Relaxed surfaces of Rh6CuGa5 (Cmmm)

Miller indices refer to the conventional cell with roughly a = 4.3 Å, b = 12.8 Å, c = 6.1 Å. A slab's termination, or an adsorbate's site, needn't be the most stable one. Unless it was free, the lattice is the bulk crystal's, which may come from another functional.

A (010) slab with O added as an adsorbate (4 Cu, 20 Ga, 1 O and 24 Rh atoms), relaxed in r2SCAN with the first 24 atoms held:
49
Lattice="4.2214 5.9823 0 -4.2214 5.9823 0 0 0 24.9655" pbc="T T F"
Ga -2.111 2.991 5.788
Ga 2.111 2.991 5.788
Rh 0 1.52 6.024
Rh 0 4.462 6.024
Ga -2.111 5.982 5.988
Ga 2.111 5.982 5.988
Rh 0 7.502 6.024
Rh 0 10.445 6.024
Cu 0 0 8.063
Ga 0 2.991 8.055
Rh -2.111 4.452 8.095
Rh 2.111 4.452 8.095
Cu 0 5.982 8.063
Rh -2.111 7.512 8.095
Rh 2.111 7.512 8.095
Ga 0 8.973 8.055
Ga -2.111 5.982 10.096
Ga 2.111 5.982 10.096
Rh 0 1.497 10.207
Ga -2.111 2.991 10.175
Ga 2.111 2.991 10.175
Rh 0 4.486 10.207
Rh 0 7.479 10.207
Rh 0 10.468 10.207
Rh -2.108 4.487 12.248
Rh 2.113 7.478 12.248
Ga 0 2.991 12.289
Rh 2.109 4.485 12.259
Rh -2.112 7.48 12.259
Ga -0.004 8.973 12.292
Ga -0.002 0.007 12.375
Ga -0.002 5.975 12.375
Rh -0.007 1.529 14.372
Ga -2.102 2.991 14.397
Ga 2.088 2.991 14.427
Rh -0.007 4.453 14.372
Cu -2.117 5.956 14.403
Cu 2.105 6.008 14.403
Rh 0 7.505 14.36
Rh 0 10.441 14.36
Rh 2.145 4.52 16.431
Rh -2.077 7.445 16.431
Ga 0.007 0.045 16.476
Rh -2.19 4.409 16.469
Ga 0.007 5.937 16.476
Rh 2.032 7.555 16.469
Ga -0.097 8.973 16.591
Ga 0.449 2.991 17.29
O -1.32 2.991 17.731

A (010) slab with O added as an adsorbate (4 Cu, 20 Ga, 1 O and 24 Rh atoms), relaxed in r2SCAN with the first 24 atoms held:
49
Lattice="4.2214 5.9823 0 -4.2214 5.9823 0 0 0 24.9655" pbc="T T F"
Ga -2.111 2.991 5.788
Ga 2.111 2.991 5.788
Rh 0 1.52 6.024
Rh 0 4.462 6.024
Ga -2.111 5.982 5.988
Ga 2.111 5.982 5.988
Rh 0 7.502 6.024
Rh 0 10.445 6.024
Cu 0 0 8.063
Ga 0 2.991 8.055
Rh -2.111 4.452 8.095
Rh 2.111 4.452 8.095
Cu 0 5.982 8.063
Rh -2.111 7.512 8.095
Rh 2.111 7.512 8.095
Ga 0 8.973 8.055
Ga -2.111 5.982 10.096
Ga 2.111 5.982 10.096
Rh 0 1.497 10.207
Ga -2.111 2.991 10.175
Ga 2.111 2.991 10.175
Rh 0 4.486 10.207
Rh 0 7.479 10.207
Rh 0 10.468 10.207
Rh -2.108 7.478 12.245
Rh 2.114 7.479 12.246
Ga 0.002 2.981 12.296
Rh -2.11 4.484 12.254
Rh 2.113 4.486 12.253
Ga 0.002 8.981 12.299
Ga 0.002 0.004 12.381
Ga 0.002 5.979 12.375
Rh -0.006 1.52 14.406
Rh 0.002 4.437 14.364
Cu -2.105 5.985 14.39
Cu 2.114 5.986 14.392
Rh 0.01 7.518 14.359
Ga -2.111 8.969 14.397
Ga 2.11 8.967 14.408
Rh 0.005 10.448 14.389
Rh -2.069 4.453 16.428
Rh 2.115 4.455 16.419
Rh -1.962 7.505 16.416
Rh 1.993 7.496 16.443
Ga 0.025 5.958 16.463
Ga -4.141 5.97 16.551
Ga 0.025 9.011 16.691
Ga 0.074 2.993 16.759
O -0.476 1.423 17.69

A (010) slab (4 Cu, 20 Ga and 24 Rh atoms), relaxed in r2SCAN with the first 24 atoms held:
48
Lattice="4.2214 5.9823 0 -4.2214 5.9823 0 0 0 24.9655" pbc="T T F"
Ga -2.111 2.991 5.788
Ga 2.111 2.991 5.788
Rh 0 1.52 6.024
Rh 0 4.462 6.024
Ga -2.111 5.982 5.988
Ga 2.111 5.982 5.988
Rh 0 7.502 6.024
Rh 0 10.445 6.024
Cu 0 0 8.063
Ga 0 2.991 8.055
Rh -2.111 4.452 8.095
Rh 2.111 4.452 8.095
Cu 0 5.982 8.063
Rh -2.111 7.512 8.095
Rh 2.111 7.512 8.095
Ga 0 8.973 8.055
Ga -2.111 5.982 10.096
Ga 2.111 5.982 10.096
Rh 0 1.497 10.207
Ga -2.111 2.991 10.175
Ga 2.111 2.991 10.175
Rh 0 4.486 10.207
Rh 0 7.479 10.207
Rh 0 10.468 10.207
Ga 0.009 2.991 12.292
Rh -2.102 4.485 12.258
Rh 2.119 4.485 12.258
Rh -2.102 7.479 12.258
Rh 2.119 7.48 12.258
Ga 0.009 8.973 12.291
Ga -4.213 5.982 12.369
Ga 0.009 5.983 12.369
Rh 0.018 1.529 14.369
Ga -2.094 2.991 14.412
Rh 0.018 4.453 14.369
Cu -2.094 5.982 14.4
Cu 2.128 5.982 14.4
Rh 0.018 7.513 14.37
Ga -2.093 8.973 14.412
Rh 0.018 10.434 14.37
Rh -2.081 4.464 16.442
Rh 2.135 4.464 16.442
Rh -2.086 7.5 16.442
Rh 2.14 7.5 16.442
Ga -4.194 5.981 16.479
Ga 0.027 5.983 16.479
Ga 0.027 2.991 16.673
Ga 0.027 8.973 16.674
